Relaxed structures from a DFT study of an adatom of Na on free-standing monolayer phosphorene

They can include metastable forms and reference structures, such as a clean host or a free molecule. Learned potentials proposed many of the starting structures, and made any amorphous part.

A slab (NaP144, charge +2, net moment 1 μB), relaxed in r2SCAN+rVV10:
145
Lattice="19.7268 0 0 0 27.5215 0 0 0 18" pbc="T T F"
P 1.645 2.727 6.891
P 4.931 2.703 6.911
P 8.219 2.697 6.913
P 11.508 2.696 6.913
P 14.796 2.702 6.911
P 18.082 2.727 6.892
P 0 4.197 6.884
P 3.298 4.185 6.89
P 6.578 4.166 6.9
P 9.864 4.162 6.901
P 13.149 4.166 6.9
P 16.429 4.185 6.89
P 1.645 7.299 6.877
P 4.932 7.295 6.878
P 8.219 7.291 6.879
P 11.508 7.291 6.879
P 14.794 7.295 6.878
P 18.082 7.299 6.877
P 0 8.768 6.869
P 3.29 8.766 6.87
P 6.578 8.76 6.873
P 9.863 8.756 6.874
P 13.149 8.761 6.873
P 16.437 8.766 6.871
P 1.644 11.88 6.868
P 4.933 11.881 6.868
P 8.22 11.883 6.869
P 11.507 11.883 6.869
P 14.794 11.881 6.868
P 18.082 11.881 6.868
P 3.288 13.35 6.869
P 6.576 13.349 6.87
P 9.864 13.349 6.87
P 13.151 13.349 6.87
P 0 13.35 6.869
P 16.438 13.35 6.87
P 1.647 16.461 6.874
P 4.935 16.466 6.878
P 8.221 16.475 6.881
P 11.506 16.475 6.881
P 14.791 16.466 6.879
P 18.08 16.461 6.874
P 0 17.928 6.881
P 3.29 17.932 6.884
P 6.575 17.939 6.887
P 9.863 17.942 6.889
P 13.152 17.939 6.888
P 16.437 17.932 6.885
P 1.659 21.026 6.884
P 18.067 21.026 6.885
P 4.937 21.06 6.908
P 8.22 21.068 6.912
P 11.507 21.067 6.912
P 14.79 21.06 6.909
P 0 22.478 6.862
P 3.285 22.518 6.914
P 6.576 22.534 6.923
P 9.864 22.534 6.924
P 13.151 22.533 6.923
P 16.442 22.519 6.915
P 1.647 25.649 6.917
P 4.93 25.64 6.93
P 8.219 25.64 6.933
P 11.508 25.64 6.933
P 14.796 25.64 6.931
P 18.08 25.648 6.918
P 0 27.111 6.909
P 3.292 27.115 6.927
P 6.575 27.108 6.929
P 9.863 27.107 6.93
P 13.152 27.108 6.93
P 16.436 27.114 6.928
P 3.283 0.435 9.011
P 6.575 0.419 9.019
P 9.863 0.418 9.02
P 13.152 0.419 9.02
P 16.444 0.435 9.011
P 0 0.492 8.963
P 1.662 1.932 8.993
P 4.937 1.896 9.012
P 8.22 1.886 9.012
P 11.507 1.886 9.012
P 14.79 1.896 9.013
P 18.065 1.932 8.994
P 0 5.023 8.972
P 3.287 5.018 8.977
P 6.574 5.01 8.985
P 9.863 5.008 8.986
P 13.152 5.01 8.985
P 16.44 5.018 8.977
P 1.646 6.49 8.972
P 4.934 6.482 8.974
P 8.22 6.474 8.975
P 11.507 6.474 8.975
P 14.793 6.482 8.974
P 18.081 6.489 8.973
P 0 9.592 8.959
P 3.288 9.592 8.96
P 6.576 9.591 8.963
P 9.863 9.591 8.964
P 13.151 9.591 8.963
P 16.439 9.592 8.961
P 1.644 11.06 8.959
P 4.932 11.059 8.96
P 8.22 11.056 8.961
P 11.507 11.056 8.961
P 14.795 11.059 8.961
P 18.083 11.06 8.96
P 0 14.167 8.962
P 3.288 14.168 8.962
P 6.577 14.17 8.964
P 9.863 14.173 8.964
P 13.15 14.17 8.964
P 16.439 14.167 8.963
P 1.644 15.636 8.964
P 4.932 15.636 8.967
P 8.219 15.637 8.969
P 11.508 15.637 8.969
P 14.795 15.636 8.967
P 18.083 15.635 8.964
P 0 18.736 8.977
P 3.291 18.742 8.981
P 16.436 18.742 8.981
P 6.577 18.753 8.984
P 9.863 18.757 8.986
P 13.15 18.753 8.985
P 1.643 20.206 8.975
P 4.93 20.216 8.992
P 8.218 20.222 8.997
P 11.508 20.222 8.997
P 14.797 20.216 8.993
P 18.084 20.206 8.976
P 0 23.275 8.956
P 3.301 23.322 9.02
P 6.577 23.344 9.021
P 9.863 23.347 9.021
P 13.15 23.345 9.021
P 16.426 23.322 9.021
P 1.629 24.757 8.979
P 4.931 24.813 9.022
P 8.219 24.816 9.026
P 11.507 24.816 9.026
P 14.797 24.813 9.023
P 18.098 24.757 8.98
Na 0.001 26.081 11.138

A slab (NaP144, charge +1), relaxed in r2SCAN+rVV10:
145
Lattice="19.7268 0 0 0 27.5215 0 0 0 18" pbc="T T F"
P 1.647 2.743 6.929
P 18.08 2.743 6.929
P 0 4.212 6.942
P 3.302 4.201 6.949
P 16.425 4.201 6.95
P 0 22.456 6.904
P 1.649 25.647 6.929
P 18.078 25.647 6.93
P 0 27.109 6.917
P 3.294 27.113 6.944
P 16.433 27.113 6.945
P 4.933 2.714 6.955
P 8.221 2.706 6.962
P 11.506 2.706 6.962
P 14.794 2.714 6.956
P 6.58 4.18 6.966
P 9.864 4.177 6.969
P 13.147 4.18 6.967
P 1.646 7.313 6.991
P 4.935 7.307 6.995
P 8.221 7.302 6.998
P 11.506 7.302 6.999
P 14.792 7.307 6.995
P 18.081 7.313 6.991
P 0 8.781 7.002
P 3.293 8.779 7.005
P 6.58 8.775 7.01
P 9.864 8.772 7.013
P 13.147 8.775 7.011
P 16.434 8.779 7.005
P 1.645 11.881 7.03
P 4.935 11.881 7.033
P 8.221 11.881 7.035
P 11.506 11.881 7.036
P 14.792 11.881 7.033
P 18.081 11.881 7.03
P 0 13.349 7.033
P 3.29 13.35 7.034
P 16.436 13.35 7.035
P 6.578 13.35 7.038
P 9.863 13.351 7.039
P 13.149 13.35 7.038
P 1.648 16.447 7.015
P 18.079 16.447 7.016
P 4.938 16.452 7.022
P 8.222 16.458 7.027
P 11.505 16.458 7.027
P 14.789 16.451 7.023
P 0 17.913 7.005
P 3.292 17.917 7.009
P 6.578 17.926 7.015
P 9.864 17.93 7.018
P 13.149 17.926 7.015
P 16.435 17.917 7.01
P 1.662 21.006 6.952
P 4.94 21.042 6.979
P 8.222 21.048 6.987
P 11.505 21.048 6.987
P 14.787 21.042 6.98
P 18.065 21.006 6.953
P 3.287 22.5 6.962
P 6.578 22.519 6.976
P 9.863 22.521 6.978
P 13.149 22.519 6.976
P 16.439 22.5 6.963
P 4.933 25.636 6.951
P 8.221 25.634 6.957
P 11.507 25.635 6.958
P 14.794 25.636 6.952
P 6.578 27.108 6.951
P 9.864 27.108 6.954
P 13.15 27.108 6.952
P 3.282 0.426 9.029
P 6.575 0.407 9.043
P 9.863 0.405 9.047
P 13.152 0.408 9.044
P 16.445 0.426 9.03
P 0 0.49 8.97
P 1.663 1.925 9.019
P 4.937 1.885 9.047
P 14.79 1.885 9.048
P 18.064 1.925 9.02
P 0 5.004 9.043
P 3.288 4.999 9.049
P 16.439 4.999 9.049
P 0 23.282 8.986
P 1.63 24.761 8.992
P 4.93 24.822 9.046
P 14.796 24.822 9.047
P 18.097 24.761 8.993
P 8.22 1.877 9.05
P 11.507 1.877 9.051
P 6.575 4.989 9.063
P 9.863 4.986 9.066
P 13.151 4.989 9.063
P 1.646 6.47 9.071
P 4.935 6.463 9.076
P 8.221 6.457 9.08
P 11.506 6.457 9.08
P 14.792 6.463 9.077
P 18.081 6.47 9.071
P 0 9.58 9.1
P 3.289 9.58 9.103
P 6.577 9.578 9.108
P 9.863 9.577 9.11
P 13.15 9.578 9.108
P 16.438 9.58 9.103
P 1.645 11.05 9.115
P 4.933 11.049 9.118
P 8.221 11.048 9.121
P 11.506 11.048 9.121
P 14.794 11.049 9.119
P 18.082 11.05 9.115
P 0 14.173 9.121
P 3.289 14.173 9.123
P 6.578 14.174 9.127
P 9.863 14.176 9.128
P 13.149 14.174 9.127
P 16.438 14.173 9.123
P 1.644 15.643 9.111
P 4.933 15.644 9.117
P 8.22 15.647 9.122
P 11.507 15.647 9.122
P 14.794 15.644 9.118
P 18.083 15.643 9.112
P 0 18.754 9.085
P 3.291 18.759 9.091
P 6.577 18.768 9.098
P 9.863 18.772 9.1
P 13.149 18.768 9.098
P 16.436 18.759 9.091
P 1.643 20.223 9.056
P 4.931 20.235 9.076
P 8.219 20.242 9.084
P 11.508 20.242 9.085
P 14.796 20.234 9.077
P 18.084 20.223 9.056
P 3.302 23.33 9.055
P 16.425 23.33 9.057
P 6.577 23.353 9.063
P 9.863 23.355 9.065
P 13.149 23.353 9.063
P 8.219 24.827 9.054
P 11.507 24.827 9.055
Na 0.001 26.079 11.096

A slab (NaP144, net moment 1 μB), relaxed in r2SCAN+rVV10:
145
Lattice="19.7268 0 0 0 27.5215 0 0 0 18" pbc="T T F"
P 1.641 2.726 6.903
P 4.925 2.701 6.938
P 8.218 2.694 6.947
P 11.509 2.694 6.948
P 14.8 2.7 6.941
P 18.084 2.727 6.905
P -0.001 4.199 6.914
P 3.293 4.186 6.921
P 6.574 4.165 6.94
P 9.864 4.165 6.944
P 13.152 4.166 6.942
P 16.432 4.185 6.923
P 1.642 25.627 6.947
P -0.001 27.09 6.908
P 1.642 7.314 6.958
P 4.93 7.309 6.964
P 8.218 7.304 6.969
P 11.509 7.304 6.97
P 14.796 7.309 6.965
P 18.084 7.314 6.958
P 0 8.784 6.983
P 3.288 8.781 6.985
P 6.576 8.777 6.99
P 9.864 8.773 6.992
P 13.151 8.777 6.991
P 16.439 8.781 6.986
P 1.643 11.899 7.046
P 4.931 11.899 7.048
P 14.796 11.899 7.049
P 18.084 11.899 7.046
P 0 22.457 6.991
P 4.925 25.62 6.994
P 8.219 25.62 7.006
P 11.509 25.62 7.009
P 14.802 25.621 6.998
P 18.084 25.627 6.95
P 3.285 27.095 6.954
P 6.573 27.088 6.973
P 9.864 27.091 6.982
P 13.155 27.089 6.978
P 16.442 27.095 6.955
P 8.219 11.899 7.051
P 11.508 11.899 7.051
P 0 13.367 7.071
P 3.286 13.367 7.073
P 6.575 13.367 7.075
P 9.864 13.367 7.076
P 13.152 13.367 7.076
P 16.44 13.367 7.074
P 1.645 16.465 7.101
P 4.932 16.469 7.106
P 8.22 16.475 7.109
P 11.508 16.476 7.11
P 14.795 16.47 7.108
P 18.082 16.465 7.102
P 0 17.93 7.101
P 3.287 17.934 7.106
P 6.574 17.94 7.111
P 9.864 17.944 7.115
P 13.154 17.941 7.114
P 16.441 17.934 7.107
P 1.655 21.008 7.059
P 4.931 21.043 7.085
P 8.22 21.047 7.092
P 11.509 21.048 7.094
P 14.796 21.044 7.087
P 18.071 21.009 7.061
P 3.279 22.5 7.053
P 6.574 22.514 7.067
P 9.864 22.516 7.072
P 13.155 22.515 7.072
P 16.447 22.501 7.057
P 3.273 0.429 9.042
P 16.455 0.429 9.043
P 0 0.494 8.983
P 1.658 1.928 9.018
P 4.926 1.889 9.041
P 8.215 1.887 9.046
P 11.509 1.887 9.047
P 14.801 1.889 9.045
P 18.069 1.929 9.019
P 0 4.998 9.026
P 3.283 4.993 9.025
P 6.571 4.986 9.034
P 9.863 4.985 9.037
P 13.155 4.987 9.037
P 16.443 4.993 9.027
P 1.643 6.464 9.044
P 4.929 6.457 9.046
P 8.217 6.452 9.049
P 11.508 6.452 9.05
P 14.797 6.457 9.048
P 18.083 6.463 9.045
P 6.569 0.418 9.054
P 9.863 0.419 9.063
P 13.156 0.42 9.06
P 0 9.567 9.096
P 3.286 9.566 9.096
P 6.574 9.565 9.096
P 9.863 9.564 9.096
P 13.153 9.566 9.097
P 16.441 9.566 9.097
P 1.643 11.035 9.126
P 4.93 11.034 9.125
P 8.219 11.033 9.125
P 11.507 11.033 9.125
P 14.797 11.035 9.126
P 18.084 11.035 9.126
P 0 23.309 9.084
P 3.292 23.356 9.145
P 6.571 23.374 9.146
P 9.862 23.373 9.15
P 16.434 23.355 9.149
P 1.625 24.791 9.055
P 4.924 24.842 9.109
P 8.216 24.844 9.118
P 11.509 24.843 9.12
P 14.804 24.845 9.113
P 18.101 24.79 9.058
P 0 14.161 9.18
P 3.287 14.162 9.179
P 6.575 14.162 9.179
P 9.863 14.164 9.179
P 13.152 14.163 9.18
P 16.441 14.161 9.18
P 1.643 15.631 9.194
P 4.931 15.632 9.194
P 8.219 15.634 9.194
P 11.508 15.634 9.195
P 14.797 15.632 9.196
P 18.084 15.631 9.195
P 0.001 18.758 9.198
P 3.286 18.765 9.2
P 6.574 18.772 9.201
P 9.864 18.775 9.204
P 13.154 18.773 9.204
P 16.442 18.764 9.201
P 1.64 20.23 9.179
P 4.927 20.239 9.189
P 8.217 20.244 9.192
P 11.51 20.245 9.194
P 14.802 20.24 9.19
P 18.088 20.23 9.18
P 13.157 23.376 9.151
Na 19.725 26.118 11.097

A slab (NaP144, net moment 1 μB), relaxed in r2SCAN+rVV10:
145
Lattice="19.7268 0 0 0 27.5215 0 0 0 18" pbc="T T F"
P 1.642 2.729 6.932
P 18.084 2.729 6.928
P 0 4.199 6.94
P 16.432 4.186 6.944
P 0 22.475 6.93
P 1.642 25.643 6.936
P 18.085 25.642 6.935
P 0 27.106 6.914
P 4.925 2.703 6.97
P 8.217 2.697 6.977
P 11.507 2.697 6.973
P 14.8 2.702 6.962
P 3.294 4.187 6.951
P 6.573 4.167 6.972
P 9.862 4.167 6.97
P 13.151 4.167 6.964
P 1.643 7.305 6.959
P 4.93 7.3 6.97
P 8.217 7.295 6.974
P 11.507 7.295 6.971
P 14.795 7.301 6.962
P 18.084 7.305 6.955
P 0 8.775 6.964
P 3.288 8.772 6.971
P 6.576 8.767 6.978
P 9.862 8.764 6.977
P 13.149 8.767 6.972
P 16.438 8.772 6.965
P 1.643 11.889 6.986
P 4.93 11.889 6.992
P 8.219 11.889 6.994
P 11.507 11.889 6.992
P 14.796 11.889 6.987
P 18.084 11.889 6.984
P 0 13.358 6.992
P 3.287 13.358 6.997
P 6.575 13.358 7.001
P 9.863 13.358 7.001
P 13.151 13.358 6.998
P 16.44 13.358 6.994
P 1.644 16.465 7.002
P 4.933 16.471 7.009
P 8.22 16.477 7.013
P 11.507 16.477 7.011
P 14.794 16.471 7.007
P 18.082 16.466 7.002
P 0 17.932 6.998
P 3.286 17.936 7.006
P 6.574 17.943 7.015
P 9.864 17.946 7.016
P 13.153 17.943 7.013
P 16.44 17.936 7.006
P 1.655 21.024 6.979
P 18.071 21.025 6.979
P 4.932 21.058 7.007
P 8.219 21.062 7.014
P 11.509 21.063 7.013
P 14.795 21.06 7.006
P 3.28 22.515 6.992
P 6.573 22.529 7.011
P 9.863 22.532 7.011
P 13.154 22.531 7.008
P 16.447 22.518 6.993
P 4.925 25.637 6.985
P 8.217 25.636 6.995
P 11.507 25.636 6.991
P 14.801 25.638 6.978
P 3.284 27.111 6.964
P 6.572 27.105 6.984
P 9.862 27.107 6.986
P 13.154 27.105 6.978
P 16.443 27.111 6.958
P -0.001 0.491 8.999
P 1.656 1.925 9.044
P 18.068 1.926 9.04
P -0.001 5.009 9.047
P 16.443 5.004 9.044
P -0.001 23.297 9.036
P 1.626 24.776 9.03
P 18.102 24.78 9.031
P 3.271 0.424 9.061
P 6.569 0.414 9.075
P 9.863 0.414 9.076
P 13.157 0.415 9.069
P 16.454 0.424 9.055
P 4.924 1.885 9.071
P 8.216 1.883 9.072
P 11.51 1.883 9.068
P 14.801 1.886 9.064
P 3.281 5.004 9.051
P 6.57 4.997 9.062
P 9.863 4.995 9.06
P 13.156 4.997 9.055
P 1.641 6.476 9.055
P 4.928 6.469 9.061
P 8.218 6.463 9.064
P 11.509 6.463 9.06
P 14.798 6.469 9.054
P 18.082 6.476 9.051
P -0.001 9.584 9.066
P 3.285 9.584 9.07
P 6.573 9.583 9.073
P 9.863 9.581 9.071
P 13.153 9.582 9.067
P 16.441 9.583 9.065
P 1.642 11.053 9.077
P 4.929 11.052 9.08
P 8.219 11.051 9.08
P 11.508 11.05 9.077
P 14.797 11.051 9.075
P 18.083 11.052 9.075
P 0 14.171 9.093
P 3.286 14.173 9.095
P 6.574 14.173 9.096
P 9.864 14.175 9.095
P 13.152 14.173 9.093
P 16.44 14.171 9.092
P 1.642 15.641 9.098
P 4.93 15.642 9.101
P 8.218 15.644 9.101
P 11.509 15.644 9.099
P 14.797 15.641 9.098
P 18.084 15.64 9.098
P 0 18.755 9.098
P 3.284 18.761 9.103
P 6.573 18.769 9.107
P 9.864 18.771 9.107
P 13.155 18.769 9.105
P 16.441 18.761 9.102
P 1.639 20.226 9.09
P 4.925 20.234 9.102
P 8.218 20.239 9.106
P 11.511 20.24 9.105
P 14.802 20.236 9.1
P 18.087 20.226 9.09
P 3.292 23.34 9.097
P 16.434 23.345 9.097
P 6.571 23.361 9.102
P 9.864 23.36 9.101
P 13.157 23.363 9.099
P 4.923 24.829 9.087
P 8.217 24.831 9.093
P 11.509 24.832 9.09
P 14.804 24.833 9.082
Na 0.016 26.083 11.086

A slab (NaP144, charge +1), relaxed in HSE06:
145
Lattice="19.7035 0 0 0 27.4992 0 0 0 18" pbc="T T F"
P 1.645 2.723 6.922
P 18.059 2.723 6.922
P 0 4.191 6.909
P 3.298 4.179 6.915
P 6.573 4.157 6.931
P 9.852 4.153 6.933
P 13.131 4.157 6.931
P 16.405 4.179 6.915
P 1.643 7.293 6.893
P 4.929 7.286 6.897
P 8.211 7.28 6.9
P 11.493 7.28 6.9
P 14.775 7.286 6.897
P 18.06 7.293 6.893
P 0 8.762 6.884
P 3.289 8.759 6.886
P 6.572 8.754 6.891
P 9.852 8.75 6.892
P 13.132 8.754 6.891
P 16.415 8.759 6.886
P 1.643 11.876 6.895
P 4.929 11.875 6.897
P 8.211 11.875 6.898
P 11.492 11.875 6.898
P 14.775 11.875 6.897
P 18.06 11.876 6.894
P 0 13.344 6.904
P 3.286 13.345 6.905
P 6.57 13.346 6.908
P 9.852 13.346 6.908
P 13.134 13.346 6.908
P 16.417 13.345 6.905
P 1.646 16.453 6.93
P 4.932 16.458 6.936
P 8.212 16.466 6.94
P 11.491 16.466 6.94
P 14.771 16.458 6.936
P 18.058 16.453 6.93
P 0 17.918 6.948
P 0 22.448 6.929
P 4.927 2.693 6.951
P 8.211 2.683 6.957
P 11.493 2.683 6.957
P 14.777 2.693 6.951
P 3.288 17.923 6.953
P 6.569 17.933 6.959
P 9.852 17.937 6.962
P 13.134 17.933 6.959
P 16.416 17.923 6.953
P 1.661 21.001 6.961
P 4.935 21.039 6.988
P 8.212 21.047 6.995
P 11.491 21.047 6.995
P 14.769 21.039 6.988
P 18.042 21.001 6.96
P 3.283 22.495 6.994
P 6.57 22.515 7.007
P 9.852 22.518 7.009
P 13.133 22.515 7.007
P 16.421 22.495 6.994
P 1.647 25.621 6.982
P 4.927 25.61 7
P 8.21 25.609 7.005
P 11.493 25.609 7.005
P 14.776 25.61 6.999
P 18.056 25.621 6.982
P 0 27.08 6.96
P 3.29 27.085 6.986
P 6.569 27.08 6.992
P 9.852 27.08 6.994
P 13.134 27.08 6.992
P 16.413 27.085 6.986
P 3.278 0.444 9.049
P 16.426 0.444 9.049
P 0 0.509 8.989
P 1.662 1.943 9.015
P 4.932 1.903 9.044
P 8.211 1.893 9.048
P 11.493 1.893 9.048
P 14.772 1.903 9.044
P 18.041 1.943 9.015
P 0 5.024 8.98
P 3.284 5.018 8.985
P 6.568 5.007 8.998
P 9.852 5.004 9
P 13.136 5.007 8.998
P 16.42 5.018 8.985
P 1.644 6.489 8.976
P 4.93 6.481 8.982
P 8.211 6.474 8.985
P 11.492 6.474 8.985
P 14.774 6.481 8.982
P 18.059 6.489 8.976
P 0 9.579 8.962
P 3.285 9.578 8.964
P 6.569 9.576 8.968
P 9.852 9.575 8.969
P 13.135 9.576 8.968
P 16.419 9.578 8.964
P 1.643 11.046 8.969
P 4.928 11.045 8.971
P 8.211 11.044 8.973
P 11.493 11.044 8.973
P 14.776 11.045 8.971
P 18.061 11.046 8.969
P 0 14.145 8.988
P 3.286 14.146 8.99
P 6.57 14.147 8.993
P 9.852 14.149 8.993
P 13.134 14.147 8.993
P 16.418 14.146 8.99
P 1.643 15.613 9
P 4.927 15.615 9.005
P 8.21 15.618 9.008
P 11.493 15.618 9.008
P 14.776 15.615 9.005
P 18.061 15.613 9
P 0 18.713 9.034
P 3.288 18.719 9.041
P 6.57 18.73 9.048
P 13.133 18.73 9.048
P 16.416 18.72 9.041
P 1.641 20.182 9.038
P 18.063 20.182 9.038
P 0 23.248 9.007
P 1.624 24.731 9.029
P 18.079 24.731 9.029
P 6.567 0.424 9.063
P 9.852 0.42 9.066
P 13.137 0.424 9.063
P 9.852 18.734 9.05
P 4.925 20.195 9.057
P 8.209 20.203 9.065
P 11.494 20.203 9.064
P 14.779 20.195 9.057
P 3.299 23.303 9.084
P 6.57 23.326 9.09
P 9.852 23.329 9.092
P 13.133 23.326 9.09
P 16.404 23.303 9.084
P 4.925 24.796 9.081
P 8.21 24.802 9.09
P 11.494 24.802 9.09
P 14.779 24.796 9.081
Na 0 26.093 11.116

A slab (NaP144, net moment 1 μB), relaxed in HSE06:
145
Lattice="19.7035 0 0 0 27.4992 0 0 0 18" pbc="T T F"
P 0 17.911 6.941
P 3.282 17.915 6.947
P 16.422 17.915 6.949
P 1.652 21.019 6.925
P 18.051 21.018 6.928
P 4.922 21.053 6.949
P 0 22.471 6.883
P 3.272 22.512 6.95
P 1.635 25.636 6.927
P 18.068 25.637 6.929
P 0 27.101 6.936
P 1.637 2.724 7.01
P 4.918 2.702 7.04
P 8.209 2.698 7.047
P 11.496 2.698 7.048
P 14.785 2.702 7.043
P 18.066 2.723 7.013
P -0.001 4.195 7.04
P 3.286 4.182 7.04
P 16.418 4.182 7.043
P 1.639 7.282 7.046
P 18.063 7.282 7.048
P 3.283 8.748 7.041
P 6.568 8.745 7.044
P 9.852 8.742 7.046
P 13.136 8.745 7.047
P 16.421 8.748 7.044
P 0 8.752 7.041
P 1.641 11.858 7.01
P 4.925 11.859 7.011
P 8.21 11.859 7.013
P 11.495 11.859 7.014
P 14.779 11.859 7.014
P 18.062 11.858 7.012
P -0.001 13.327 6.993
P 3.282 13.327 6.992
P 6.567 13.327 6.995
P 9.852 13.328 6.997
P 13.137 13.327 6.997
P 16.421 13.327 6.996
P 1.642 16.444 6.957
P 4.926 16.449 6.962
P 14.778 16.449 6.965
P 18.061 16.444 6.96
P 8.21 16.455 6.965
P 11.494 16.454 6.966
P 6.566 17.921 6.955
P 9.852 17.924 6.959
P 13.138 17.921 6.956
P 8.209 21.052 6.957
P 11.496 21.053 6.957
P 14.781 21.053 6.952
P 6.565 22.521 6.964
P 9.852 22.522 6.967
P 13.139 22.522 6.965
P 16.432 22.512 6.953
P 4.917 25.63 6.976
P 8.209 25.629 6.991
P 11.495 25.628 6.992
P 14.787 25.631 6.978
P 3.275 27.102 6.981
P 6.564 27.096 7.003
P 9.852 27.099 7.009
P 13.14 27.096 7.005
P 16.428 27.103 6.984
P 6.565 4.165 7.055
P 9.852 4.166 7.055
P 13.139 4.166 7.057
P 4.924 7.279 7.051
P 8.209 7.275 7.055
P 11.495 7.274 7.056
P 14.78 7.279 7.054
P 0.001 0.46 9.041
P 1.641 15.641 9.05
P 4.924 15.642 9.048
P 8.208 15.643 9.048
P 11.495 15.643 9.049
P 0 18.741 9.025
P 3.28 18.748 9.025
P 16.423 18.748 9.028
P 6.564 18.754 9.029
P 9.852 18.755 9.033
P 13.139 18.754 9.031
P 1.636 20.212 9.021
P 4.919 20.22 9.026
P 8.207 20.222 9.031
P 11.496 20.222 9.031
P 14.784 20.22 9.028
P 18.068 20.212 9.023
P 0 23.268 8.993
P 3.285 23.313 9.05
P 6.561 23.33 9.049
P 1.62 24.75 9.007
P 18.085 24.751 9.009
P 3.267 0.395 9.082
P 6.562 0.39 9.094
P 9.852 0.392 9.099
P 13.141 0.39 9.096
P 16.437 0.394 9.085
P 1.655 1.897 9.101
P 4.917 1.857 9.114
P 8.206 1.86 9.117
P 11.497 1.86 9.118
P 14.787 1.856 9.117
P 18.049 1.896 9.103
P 0 4.999 9.137
P 3.279 4.992 9.13
P 6.564 4.987 9.134
P 9.851 4.985 9.134
P 13.14 4.987 9.136
P 16.425 4.992 9.132
P 1.642 6.466 9.133
P 4.923 6.458 9.133
P 8.208 6.454 9.134
P 11.495 6.454 9.136
P 14.781 6.458 9.135
P 18.062 6.466 9.135
P 0 9.587 9.119
P 3.283 9.587 9.116
P 6.566 9.586 9.114
P 9.851 9.585 9.115
P 13.137 9.586 9.117
P 16.421 9.587 9.119
P 1.642 11.056 9.102
P 4.924 11.055 9.099
P 8.209 11.054 9.099
P 11.494 11.054 9.1
P 14.779 11.055 9.103
P 18.063 11.056 9.104
P 0.001 14.172 9.066
P 3.282 14.173 9.063
P 6.567 14.174 9.063
P 9.852 14.175 9.064
P 13.136 14.174 9.065
P 16.421 14.173 9.067
P 14.779 15.642 9.051
P 18.063 15.641 9.051
P 9.852 23.325 9.052
P 13.142 23.329 9.051
P 16.419 23.314 9.052
P 4.916 24.798 9.053
P 8.208 24.796 9.063
P 11.496 24.795 9.064
P 14.787 24.798 9.055
Na 0.001 26.008 11.117

A slab (NaP144, charge -1), relaxed in r2SCAN+rVV10:
145
Lattice="19.7268 0 0 0 27.5215 0 0 0 18" pbc="T T F"
P 0.002 22.469 6.934
P 1.638 25.646 6.923
P 18.091 25.648 6.925
P 0.002 27.113 6.915
P 1.64 2.74 6.994
P 4.921 2.715 7.032
P 8.219 2.71 7.044
P 11.513 2.711 7.048
P 14.808 2.715 7.04
P 18.089 2.739 6.999
P 0.001 4.209 7.039
P 3.289 4.197 7.043
P 16.44 4.197 7.05
P 1.653 21.016 7.003
P 18.077 21.017 7.006
P 4.928 21.051 7.029
P 8.22 21.053 7.042
P 11.513 21.053 7.045
P 14.804 21.052 7.037
P 3.275 22.509 6.999
P 6.572 22.52 7.021
P 9.867 22.521 7.029
P 13.16 22.52 7.027
P 16.455 22.51 7.007
P 4.921 25.641 6.986
P 8.219 25.64 7.005
P 11.513 25.64 7.007
P 14.81 25.643 6.992
P 3.279 27.114 6.971
P 6.57 27.107 7
P 9.866 27.11 7.01
P 13.161 27.108 7.007
P 16.451 27.117 6.979
P 6.571 4.176 7.062
P 9.866 4.178 7.067
P 13.159 4.178 7.069
P 1.641 7.307 7.098
P 4.928 7.304 7.106
P 8.219 7.3 7.114
P 11.513 7.299 7.119
P 14.802 7.303 7.114
P 18.088 7.307 7.102
P 0.001 8.776 7.122
P 3.285 8.772 7.122
P 6.575 8.768 7.128
P 9.866 8.765 7.133
P 13.156 8.768 7.134
P 16.444 8.772 7.128
P 1.642 11.876 7.135
P 4.929 11.877 7.138
P 8.22 11.878 7.143
P 11.512 11.877 7.146
P 14.802 11.877 7.145
P 18.087 11.876 7.139
P 0.001 13.344 7.129
P 3.285 13.344 7.13
P 6.575 13.344 7.135
P 9.866 13.344 7.14
P 13.157 13.344 7.141
P 16.445 13.344 7.136
P 1.643 16.45 7.094
P 4.93 16.456 7.1
P 8.221 16.461 7.106
P 11.512 16.461 7.109
P 14.801 16.455 7.107
P 18.086 16.45 7.098
P 0.002 17.917 7.065
P 3.285 17.92 7.071
P 6.573 17.926 7.082
P 9.866 17.929 7.09
P 13.159 17.926 7.088
P 16.446 17.92 7.078
P 0.002 0.462 9.039
P 1.626 24.782 9.038
P 18.109 24.785 9.04
P 3.266 0.395 9.093
P 6.566 0.392 9.104
P 9.864 0.392 9.112
P 13.163 0.392 9.111
P 16.464 0.395 9.1
P 1.656 1.897 9.104
P 4.918 1.856 9.123
P 8.215 1.858 9.127
P 11.514 1.858 9.131
P 14.811 1.857 9.131
P 18.076 1.897 9.109
P 1.639 20.244 9.137
P 4.923 20.25 9.14
P 14.809 20.25 9.147
P 18.093 20.244 9.14
P 8.217 20.252 9.146
P 11.514 20.252 9.149
P 0.002 23.303 9.054
P 3.287 23.343 9.109
P 16.446 23.347 9.116
P 6.567 23.363 9.111
P 9.865 23.361 9.116
P 13.164 23.364 9.117
P 4.918 24.829 9.094
P 8.216 24.827 9.104
P 11.514 24.828 9.107
P 14.813 24.83 9.099
P 0.002 4.984 9.174
P 3.281 4.979 9.166
P 6.569 4.974 9.169
P 9.864 4.974 9.172
P 13.16 4.975 9.177
P 16.45 4.979 9.173
P 4.926 6.445 9.191
P 8.216 6.44 9.194
P 11.511 6.44 9.199
P 14.804 6.445 9.199
P 1.643 6.452 9.193
P 18.088 6.452 9.197
P 0.003 9.581 9.237
P 3.285 9.58 9.231
P 6.573 9.58 9.229
P 9.864 9.579 9.231
P 13.157 9.58 9.235
P 16.446 9.58 9.237
P 4.928 11.05 9.235
P 8.219 11.048 9.236
P 11.51 11.048 9.239
P 14.802 11.05 9.242
P 1.644 11.051 9.239
P 18.088 11.051 9.243
P 0.003 14.185 9.229
P 3.285 14.186 9.224
P 6.573 14.187 9.223
P 9.865 14.19 9.225
P 13.157 14.187 9.229
P 16.446 14.186 9.231
P 1.643 15.655 9.212
P 4.928 15.655 9.209
P 8.218 15.657 9.208
P 11.512 15.657 9.211
P 14.802 15.655 9.215
P 18.089 15.655 9.216
P 0.003 18.773 9.163
P 3.283 18.779 9.162
P 6.57 18.785 9.164
P 9.865 18.786 9.17
P 13.161 18.785 9.17
P 16.45 18.779 9.168
Na 0.013 26.049 11.085
